Relaxed structures from a DFT study of Ga on Ru's site at the prismatic ⟨a⟩ edge dislocation in Ru (P63/mmc)

They can include metastable forms and reference structures, such as a clean host or a free molecule. Learned potentials proposed many of the starting structures, and made any amorphous part.

The defect in the dipole's cell (GaRu647), relaxed in PBEsol with the first 422 atoms held:
648
Lattice="36.5623 0 0 1.2785 27.9945 0 0 0 8.4954" pbc="T T T"
Ru 19.19 1.385 0.001
Ru 33.139 1.44 0.001
Ru 16.396 1.511 0.001
Ru 13.59 1.647 0.001
Ru 35.95 1.571 0.001
Ru 2.203 1.706 0.001
Ru 5.069 1.844 0.001
Ru 10.767 1.772 0.001
Ru 7.897 1.909 0.001
Ru 26.142 3.534 0.001
Ru 20.654 3.629 0.001
Ru 23.401 3.554 0.001
Ru 28.887 3.576 0.001
Ru 17.89 3.741 0.001
Ru 31.65 3.666 0.001
Ru 34.426 3.784 0.001
Ru 0.657 3.914 0.001
Ru 15.121 3.865 0.001
Ru 12.313 3.998 0.001
Ru 3.474 4.056 0.001
Ru 9.509 4.143 0.001
Ru 6.395 4.243 0.001
Ru 22.066 5.915 0.001
Ru 24.777 5.869 0.001
Ru 27.488 5.876 0.001
Ru 30.207 5.932 0.001
Ru 19.352 6 0.001
Ru 32.933 6.026 0.001
Ru 16.627 6.112 0.001
Ru 35.669 6.143 0.001
Ru 13.882 6.231 0.001
Ru 1.887 6.271 0.001
Ru 4.671 6.44 0
Ru 8.126 6.424 0.002
Ru 11.076 6.373 0.001
Ru 23.445 8.224 0.001
Ru 26.122 8.202 0.002
Ru 28.802 8.229 0.001
Ru 20.774 8.295 0.001
Ru 31.477 8.304 0.001
Ru 18.115 8.397 0.001
Ru 34.137 8.417 0.001
Ru 15.479 8.521 0.001
Ru 36.764 8.554 0.001
Ru 2.775 8.739 0.001
Ru 12.884 8.674 0.001
Ru 5.314 8.927 0
Ru 10.343 8.872 0.001
Ru 7.816 8.973 0
Ru 19.509 10.702 0.001
Ru 16.89 10.828 0.001
Ru 35.343 10.842 0.001
Ru 1.378 11.002 0.001
Ru 14.286 10.968 0.001
Ru 11.699 11.111 0
Ru 3.963 11.15 0
Ru 9.12 11.232 0
Ru 6.54 11.268 0
Ru 18.256 13.143 0.001
Ru 15.657 13.281 0.001
Ru 36.562 13.297 0.001
Ru 2.6 13.446 0.001
Ru 13.059 13.422 0.001
Ru 10.453 13.534 0
Ru 5.211 13.555 0
Ru 7.834 13.588 0
Ru 17.01 15.596 0.001
Ru 1.245 15.732 0.001
Ru 14.404 15.726 0.001
Ru 3.868 15.844 0.001
Ru 11.784 15.834 0.001
Ru 6.508 15.903 0
Ru 9.151 15.898 0
Ru 15.769 18.034 0.001
Ru 2.503 18.141 0.001
Ru 13.133 18.141 0.001
Ru 5.159 18.216 0.001
Ru 7.822 18.243 0
Ru 10.483 18.217 0.001
Ru 14.523 20.439 0.001
Ru 3.776 20.514 0.001
Ru 11.845 20.524 0.001
Ru 6.469 20.566 0.001
Ru 9.158 20.57 0.001
Ru 15.982 22.708 0.001
Ru 2.343 22.786 0.001
Ru 13.249 22.813 0.001
Ru 5.077 22.868 0.001
Ru 7.804 22.904 0.001
Ru 10.526 22.884 0.001
Ru 17.467 24.945 0.001
Ru 37.432 25.022 0.001
Ru 3.651 25.136 0.001
Ru 14.694 25.067 0.001
Ru 6.417 25.216 0.001
Ru 9.171 25.229 0.001
Ru 11.925 25.176 0.001
Ru 18.981 27.157 0.001
Ru 35.924 27.229 0.001
Ru 16.175 27.292 0.001
Ru 2.173 27.36 0.001
Ru 13.38 27.418 0.001
Ru 4.981 27.483 0.001
Ru 10.567 27.534 0.001
Ru 7.786 27.562 0.001
Ru 17.763 0.703 2.125
Ru 14.957 0.839 2.125
Ru 34.579 0.771 2.125
Ru 0.827 0.902 2.125
Ru 3.659 1.037 2.125
Ru 12.157 0.965 2.125
Ru 6.496 1.134 2.125
Ru 9.307 1.102 2.125
Ru 22.014 2.82 2.125
Ru 24.768 2.768 2.125
Ru 27.522 2.782 2.125
Ru 19.245 2.928 2.125
Ru 30.288 2.863 2.125
Ru 16.472 3.05 2.125
Ru 33.07 2.978 2.125
Ru 35.86 3.106 2.125
Ru 2.108 3.243 2.125
Ru 13.678 3.187 2.125
Ru 10.872 3.315 2.124
Ru 4.968 3.399 2.125
Ru 7.934 3.515 2.124
Ru 23.413 5.112 2.125
Ru 26.134 5.093 2.125
Ru 28.861 5.13 2.125
Ru 20.689 5.183 2.125
Ru 31.595 5.213 2.125
Ru 17.957 5.288 2.125
Ru 34.339 5.323 2.125
Ru 0.541 5.446 2.125
Ru 15.217 5.404 2.125
Ru 12.43 5.527 2.125
Ru 3.346 5.568 2.125
Ru 6.318 5.638 2.125
Ru 9.603 5.611 2.124
Ru 24.779 7.427 2.125
Ru 27.469 7.432 2.125
Ru 22.092 7.472 2.125
Ru 30.161 7.484 2.125
Ru 19.414 7.556 2.125
Ru 32.845 7.577 2.125
Ru 16.748 7.666 2.125
Ru 35.508 7.695 2.125
Ru 1.57 7.84 2.125
Ru 14.112 7.795 2.125
Ru 4.108 8.04 2.125
Ru 6.596 8.019 2.122
Ru 11.534 7.96 2.124
Ru 9.025 8.075 2.125
Ru 23.453 9.779 2.125
Ru 20.803 9.855 2.125
Ru 31.433 9.858 2.125
Ru 18.169 9.961 2.125
Ru 34.069 9.974 2.125
Ru 15.552 10.085 2.125
Ru 36.681 10.11 2.125
Ru 12.957 10.219 2.124
Ru 2.706 10.267 2.124
Ru 5.28 10.43 2.124
Ru 10.38 10.374 2.124
Ru 7.823 10.495 2.124
Ru 19.533 12.269 2.125
Ru 16.926 12.399 2.125
Ru 35.298 12.409 2.125
Ru 14.328 12.541 2.125
Ru 1.331 12.571 2.125
Ru 3.927 12.704 2.124
Ru 11.735 12.678 2.124
Ru 6.529 12.803 2.124
Ru 9.135 12.777 2.124
Ru 15.679 14.852 2.125
Ru 2.579 14.997 2.124
Ru 13.073 14.981 2.124
Ru 5.198 15.096 2.124
Ru 7.83 15.126 2.124
Ru 10.457 15.081 2.124
Ru 17.046 17.167 2.125
Ru 1.212 17.295 2.125
Ru 14.427 17.294 2.125
Ru 3.847 17.399 2.124
Ru 11.796 17.395 2.124
Ru 6.497 17.454 2.124
Ru 9.149 17.451 2.124
Ru 15.822 19.598 2.125
Ru 2.46 19.695 2.125
Ru 13.163 19.7 2.124
Ru 5.136 19.769 2.124
Ru 7.815 19.795 2.124
Ru 10.493 19.772 2.124
Ru 14.585 21.995 2.125
Ru 3.73 22.066 2.125
Ru 6.45 22.121 2.124
Ru 9.16 22.127 2.124
Ru 11.872 22.081 2.124
Ru 2.289 24.333 2.125
Ru 16.049 24.255 2.125
Ru 5.052 24.422 2.124
Ru 10.537 24.442 2.125
Ru 13.284 24.367 2.125
Ru 7.796 24.463 2.124
Ru 17.544 26.485 2.125
Ru 14.748 26.611 2.125
Ru 37.363 26.559 2.125
Ru 3.606 26.682 2.125
Ru 11.949 26.733 2.125
Ru 6.4 26.777 2.125
Ru 9.174 26.795 2.124
Ru 19.19 1.385 4.249
Ru 33.139 1.44 4.249
Ru 16.396 1.511 4.249
Ru 13.59 1.647 4.249
Ru 35.95 1.571 4.249
Ru 2.203 1.706 4.249
Ru 5.069 1.844 4.248
Ru 10.767 1.772 4.249
Ru 7.897 1.909 4.248
Ru 26.142 3.534 4.249
Ru 20.654 3.629 4.249
Ru 23.401 3.554 4.249
Ru 28.887 3.576 4.249
Ru 17.89 3.741 4.249
Ru 31.65 3.666 4.249
Ru 34.426 3.784 4.249
Ru 0.657 3.914 4.249
Ru 15.121 3.864 4.249
Ru 12.313 3.998 4.249
Ru 3.474 4.056 4.248
Ru 9.509 4.143 4.249
Ru 6.395 4.243 4.249
Ru 22.066 5.915 4.249
Ru 24.777 5.869 4.249
Ru 27.488 5.876 4.249
Ru 30.207 5.932 4.249
Ru 19.352 6 4.249
Ru 32.933 6.026 4.249
Ru 16.627 6.112 4.249
Ru 35.669 6.143 4.249
Ru 13.882 6.231 4.248
Ru 1.887 6.271 4.248
Ru 4.671 6.439 4.248
Ru 8.126 6.424 4.25
Ru 11.076 6.373 4.249
Ru 23.445 8.224 4.249
Ru 26.122 8.202 4.249
Ru 28.802 8.229 4.249
Ru 20.774 8.295 4.249
Ru 31.477 8.304 4.249
Ru 18.115 8.397 4.249
Ru 34.137 8.417 4.249
Ru 15.479 8.521 4.249
Ru 36.764 8.554 4.249
Ru 2.775 8.739 4.248
Ru 12.884 8.674 4.248
Ru 5.314 8.927 4.248
Ru 10.343 8.872 4.249
Ru 7.816 8.973 4.247
Ru 19.509 10.702 4.249
Ru 16.89 10.828 4.249
Ru 35.343 10.842 4.249
Ru 1.378 11.002 4.248
Ru 14.286 10.968 4.249
Ru 11.699 11.111 4.248
Ru 3.963 11.15 4.248
Ru 9.12 11.232 4.248
Ru 6.54 11.268 4.248
Ru 18.256 13.143 4.249
Ru 15.657 13.281 4.249
Ru 36.562 13.297 4.249
Ru 2.6 13.446 4.248
Ru 13.059 13.422 4.248
Ru 10.453 13.534 4.248
Ru 5.211 13.555 4.248
Ru 7.834 13.588 4.248
Ru 17.01 15.596 4.249
Ru 1.245 15.732 4.248
Ru 14.404 15.726 4.248
Ru 3.868 15.844 4.248
Ru 11.784 15.834 4.248
Ru 6.508 15.903 4.248
Ru 9.151 15.898 4.248
Ru 15.769 18.034 4.249
Ru 2.503 18.141 4.248
Ru 13.133 18.141 4.248
Ru 5.159 18.216 4.248
Ru 7.822 18.243 4.248
Ru 10.483 18.217 4.248
Ru 14.523 20.439 4.248
Ru 3.776 20.514 4.248
Ru 11.845 20.524 4.248
Ru 6.469 20.566 4.248
Ru 9.158 20.57 4.248
Ru 15.982 22.708 4.249
Ru 2.343 22.786 4.249
Ru 13.249 22.813 4.248
Ru 5.077 22.868 4.248
Ru 7.804 22.904 4.248
Ru 10.526 22.884 4.248
Ru 17.467 24.945 4.249
Ru 37.432 25.022 4.249
Ru 3.651 25.136 4.249
Ru 14.694 25.067 4.249
Ru 6.417 25.216 4.248
Ru 9.171 25.229 4.248
Ru 11.925 25.176 4.248
Ru 18.981 27.157 4.249
Ru 35.924 27.229 4.249
Ru 16.175 27.292 4.249
Ru 2.173 27.36 4.249
Ru 13.38 27.418 4.249
Ru 4.981 27.483 4.249
Ru 10.567 27.534 4.248
Ru 7.786 27.562 4.248
Ru 17.763 0.703 6.373
Ru 14.957 0.839 6.372
Ru 34.579 0.771 6.373
Ru 0.827 0.902 6.372
Ru 3.659 1.037 6.372
Ru 12.157 0.965 6.373
Ru 6.496 1.134 6.372
Ru 9.307 1.102 6.372
Ru 22.014 2.82 6.373
Ru 24.768 2.768 6.373
Ru 27.522 2.782 6.373
Ru 19.245 2.928 6.373
Ru 30.288 2.863 6.373
Ru 16.472 3.05 6.373
Ru 33.07 2.978 6.373
Ru 35.86 3.106 6.372
Ru 2.108 3.243 6.372
Ru 13.678 3.187 6.373
Ru 10.872 3.315 6.372
Ru 4.968 3.399 6.372
Ru 7.934 3.515 6.372
Ru 23.413 5.112 6.373
Ru 26.134 5.093 6.373
Ru 28.861 5.13 6.373
Ru 20.689 5.183 6.373
Ru 31.595 5.213 6.373
Ru 17.957 5.288 6.373
Ru 34.339 5.323 6.372
Ru 0.541 5.446 6.372
Ru 15.217 5.404 6.373
Ru 12.43 5.527 6.373
Ru 3.346 5.568 6.373
Ru 6.318 5.638 6.373
Ru 9.602 5.611 6.372
Ru 24.779 7.427 6.373
Ru 27.469 7.432 6.373
Ru 22.092 7.472 6.373
Ru 30.161 7.484 6.373
Ru 19.414 7.556 6.373
Ru 32.845 7.577 6.372
Ru 16.748 7.666 6.373
Ru 35.508 7.695 6.373
Ru 1.57 7.84 6.373
Ru 14.112 7.795 6.372
Ru 4.108 8.04 6.372
Ru 6.596 8.019 6.37
Ru 11.534 7.96 6.372
Ru 9.025 8.075 6.372
Ru 23.453 9.779 6.373
Ru 20.803 9.855 6.373
Ru 31.433 9.858 6.373
Ru 18.169 9.961 6.373
Ru 34.069 9.974 6.373
Ru 15.552 10.085 6.372
Ru 36.681 10.11 6.372
Ru 12.957 10.219 6.372
Ru 2.706 10.267 6.372
Ru 5.28 10.43 6.371
Ru 10.38 10.374 6.372
Ru 7.823 10.495 6.371
Ru 19.533 12.269 6.373
Ru 16.926 12.399 6.372
Ru 35.298 12.409 6.372
Ru 14.328 12.541 6.372
Ru 1.331 12.571 6.372
Ru 3.927 12.704 6.372
Ru 11.735 12.678 6.372
Ru 6.529 12.803 6.371
Ru 9.135 12.777 6.371
Ru 15.679 14.852 6.372
Ru 2.579 14.997 6.372
Ru 13.073 14.981 6.372
Ru 5.198 15.096 6.371
Ru 7.83 15.126 6.372
Ru 10.457 15.081 6.371
Ru 17.046 17.167 6.372
Ru 1.212 17.295 6.372
Ru 14.427 17.294 6.372
Ru 3.847 17.399 6.372
Ru 11.796 17.395 6.372
Ru 6.497 17.454 6.372
Ru 9.149 17.451 6.372
Ru 15.822 19.598 6.372
Ru 2.46 19.695 6.372
Ru 13.163 19.7 6.372
Ru 5.136 19.769 6.372
Ru 7.815 19.795 6.372
Ru 10.493 19.772 6.372
Ru 14.585 21.995 6.372
Ru 3.73 22.066 6.372
Ru 6.45 22.121 6.372
Ru 9.16 22.127 6.372
Ru 11.872 22.081 6.372
Ru 2.289 24.333 6.372
Ru 16.049 24.255 6.372
Ru 5.052 24.422 6.372
Ru 10.537 24.442 6.372
Ru 13.284 24.367 6.372
Ru 7.796 24.463 6.372
Ru 17.544 26.485 6.372
Ru 14.748 26.611 6.372
Ru 37.363 26.559 6.372
Ru 3.606 26.682 6.372
Ru 11.949 26.733 6.372
Ru 6.4 26.777 6.372
Ru 9.174 26.795 6.372
Ru 24.765 1.204 0.001
Ru 27.541 1.222 0.001
Ru 21.988 1.264 0.001
Ru 30.334 1.317 0.001
Ru 24.787 10.545 0.001
Ru 27.44 10.541 0.002
Ru 22.142 10.602 0.001
Ru 30.089 10.598 0.001
Ru 32.726 10.703 0.001
Ru 23.478 12.913 0.002
Ru 26.104 12.864 0.002
Ru 28.741 12.894 0.002
Ru 20.864 13.018 0.001
Ru 31.358 12.996 0.001
Ru 33.964 13.142 0.001
Ru 24.806 15.225 0.002
Ru 27.408 15.181 0.002
Ru 22.205 15.323 0.001
Ru 30.009 15.295 0.002
Ru 32.603 15.432 0.001
Ru 19.611 15.456 0.001
Ru 35.199 15.592 0.001
Ru 26.124 17.486 0.002
Ru 28.662 17.517 0.002
Ru 23.575 17.637 0.002
Ru 31.214 17.741 0.002
Ru 20.987 17.777 0.002
Ru 18.39 17.911 0.001
Ru 33.811 17.89 0.001
Ru 36.426 18.026 0.001
Ru 24.961 19.944 0.001
Ga 27.355 19.876 0.002
Ru 22.433 20.035 0.002
Ru 29.767 19.996 0.002
Ru 19.84 20.203 0.001
Ru 32.337 20.159 0.001
Ru 17.192 20.329 0.001
Ru 34.978 20.306 0.001
Ru 1.09 20.422 0.001
Ru 27.611 22.328 0.001
Ru 24.355 22.387 0.002
Ru 30.564 22.429 0.001
Ru 21.515 22.469 0.001
Ru 18.724 22.59 0.001
Ru 33.39 22.552 0.001
Ru 36.157 22.675 0.001
Ru 26.011 24.492 0.002
Ru 28.954 24.593 0.001
Ru 23.069 24.683 0.001
Ru 20.263 24.808 0.001
Ru 31.829 24.755 0.001
Ru 34.637 24.892 0.001
Ru 24.631 26.896 0.001
Ru 27.44 26.866 0.001
Ru 21.783 27.03 0.001
Ru 30.276 26.957 0.001
Ru 33.109 27.095 0.001
Ru 26.153 0.438 2.125
Ru 23.37 0.465 2.125
Ru 28.958 0.515 2.124
Ru 20.559 0.579 2.125
Ru 31.766 0.639 2.125
Ru 26.114 9.753 2.125
Ru 28.779 9.78 2.125
Ru 24.784 12.097 2.125
Ru 27.429 12.09 2.125
Ru 22.152 12.163 2.125
Ru 30.07 12.152 2.125
Ru 32.692 12.265 2.125
Ru 26.102 14.401 2.126
Ru 28.728 14.434 2.128
Ru 23.485 14.462 2.125
Ru 31.337 14.549 2.125
Ru 20.879 14.577 2.125
Ru 18.28 14.715 2.125
Ru 33.936 14.704 2.125
Ru 36.533 14.86 2.125
Ru 27.398 16.714 2.13
Ru 24.818 16.758 2.122
Ru 29.978 16.836 2.125
Ru 22.245 16.892 2.122
Ru 19.654 17.029 2.125
Ru 32.554 17.003 2.123
Ru 35.153 17.158 2.125
Ru 23.614 19.136 2.123
Ru 21.064 19.322 2.123
Ru 31.146 19.267 2.122
Ru 33.725 19.446 2.122
Ru 18.465 19.476 2.123
Ru 36.356 19.584 2.124
Ru 22.863 21.622 2.125
Ru 25.851 21.596 2.129
Ru 29.229 21.571 2.135
Ru 32.042 21.726 2.122
Ru 20.062 21.766 2.125
Ru 17.312 21.883 2.124
Ru 34.824 21.857 2.126
Ru 1.003 21.972 2.124
Ru 27.541 23.758 2.124
Ru 24.434 23.855 2.124
Ru 30.459 23.941 2.124
Ru 21.63 23.998 2.125
Ru 18.819 24.13 2.124
Ru 33.278 24.085 2.126
Ru 36.073 24.215 2.125
Ru 26.039 26.094 2.125
Ru 23.174 26.224 2.124
Ru 28.868 26.154 2.125
Ru 20.349 26.348 2.125
Ru 31.731 26.291 2.124
Ru 34.551 26.427 2.125
Ru 26.141 19.011 2.181
Ru 28.608 19.049 2.177
Ru 24.765 1.204 4.249
Ru 27.541 1.222 4.249
Ru 21.988 1.264 4.249
Ru 30.334 1.316 4.249
Ru 24.787 10.544 4.249
Ru 27.44 10.541 4.249
Ru 22.142 10.601 4.249
Ru 30.09 10.597 4.249
Ru 32.726 10.703 4.249
Ru 23.478 12.913 4.249
Ru 26.105 12.864 4.249
Ru 28.739 12.894 4.25
Ru 20.864 13.017 4.249
Ru 31.359 12.997 4.249
Ru 33.964 13.141 4.249
Ru 24.8 15.216 4.249
Ru 27.407 15.186 4.25
Ru 22.203 15.323 4.249
Ru 30.014 15.287 4.25
Ru 32.605 15.432 4.249
Ru 19.61 15.455 4.249
Ru 35.2 15.591 4.249
Ru 26.112 17.489 4.25
Ru 28.661 17.542 4.25
Ru 23.562 17.627 4.249
Ru 31.228 17.735 4.25
Ru 20.985 17.778 4.249
Ru 18.388 17.912 4.249
Ru 33.813 17.892 4.249
Ru 36.428 18.026 4.249
Ru 24.907 19.949 4.248
Ru 22.404 20.032 4.249
Ru 29.83 19.977 4.249
Ru 19.83 20.201 4.249
Ru 32.364 20.158 4.249
Ru 17.193 20.328 4.249
Ru 34.986 20.304 4.249
Ru 1.089 20.422 4.249
Ru 24.353 22.391 4.249
Ru 27.591 22.375 4.248
Ru 30.58 22.431 4.249
Ru 21.512 22.47 4.249
Ru 18.723 22.591 4.249
Ru 33.389 22.553 4.249
Ru 36.159 22.676 4.249
Ru 26.003 24.496 4.25
Ru 28.972 24.598 4.249
Ru 23.071 24.682 4.249
Ru 20.261 24.808 4.249
Ru 31.825 24.755 4.249
Ru 34.641 24.893 4.249
Ru 24.628 26.898 4.249
Ru 27.441 26.867 4.249
Ru 21.783 27.03 4.249
Ru 30.277 26.961 4.249
Ru 33.11 27.096 4.249
Ru 27.347 19.981 4.252
Ru 26.139 19.011 6.318
Ru 28.608 19.049 6.323
Ru 26.153 0.438 6.373
Ru 23.37 0.465 6.373
Ru 28.958 0.515 6.373
Ru 20.559 0.579 6.373
Ru 31.766 0.639 6.373
Ru 26.114 9.753 6.373
Ru 28.779 9.78 6.373
Ru 24.784 12.097 6.373
Ru 27.429 12.09 6.374
Ru 22.152 12.163 6.373
Ru 30.07 12.152 6.373
Ru 32.692 12.265 6.373
Ru 26.102 14.401 6.372
Ru 28.728 14.434 6.371
Ru 23.485 14.462 6.373
Ru 31.337 14.549 6.373
Ru 20.879 14.577 6.373
Ru 18.281 14.715 6.373
Ru 33.936 14.704 6.373
Ru 36.534 14.86 6.373
Ru 27.398 16.714 6.37
Ru 24.818 16.757 6.377
Ru 29.978 16.836 6.374
Ru 22.245 16.892 6.376
Ru 19.654 17.029 6.373
Ru 32.554 17.003 6.375
Ru 35.153 17.158 6.373
Ru 23.614 19.136 6.375
Ru 21.064 19.322 6.375
Ru 31.146 19.268 6.377
Ru 33.725 19.446 6.376
Ru 18.465 19.476 6.375
Ru 36.356 19.584 6.374
Ru 22.863 21.622 6.373
Ru 25.853 21.595 6.367
Ru 29.229 21.571 6.363
Ru 32.043 21.726 6.376
Ru 20.062 21.766 6.373
Ru 17.312 21.883 6.373
Ru 34.824 21.857 6.373
Ru 1.003 21.972 6.373
Ru 27.542 23.758 6.373
Ru 24.435 23.855 6.373
Ru 30.459 23.941 6.374
Ru 21.63 23.998 6.372
Ru 18.819 24.13 6.373
Ru 33.278 24.086 6.372
Ru 36.073 24.215 6.373
Ru 26.039 26.094 6.373
Ru 23.174 26.224 6.373
Ru 28.869 26.154 6.373
Ru 20.349 26.348 6.372
Ru 31.731 26.291 6.373
Ru 34.551 26.427 6.373
